Relaxed surfaces of Ba3GeO4 (Pmn21)

Miller indices refer to the conventional cell with roughly a = 11.5 Å, b = 5.5 Å, c = 5.5 Å. A slab's termination, or an adsorbate's site, needn't be the most stable one. Unless it was free, the lattice is the bulk crystal's, which may come from another functional.

A (100) slab (6 Ba, 2 Ge and 8 O atoms), relaxed in r2SCAN with the first 8 atoms held:
16
Lattice="5.4025 0 0 0 5.413 0 0 0 24.3992" pbc="T T F"
Ge 1.467 0.134 10.915
O 1.293 1.926 10.915
Ba 4.039 2.705 10.915
O 3.259 5.369 10.915
O 4.027 2.769 13.484
Ba 4.05 0.016 13.703
Ba 1.352 2.723 13.711
O 1.376 0.063 13.93
O 4.011 2.696 8.295
Ba 1.317 2.672 8.35
Ba 4 5.397 8.352
O 1.329 0 8.593
Ge 4.058 2.728 15.924
O 2.281 2.541 16.129
O 4.26 4.506 16.119
Ba 1.451 5.353 16.452
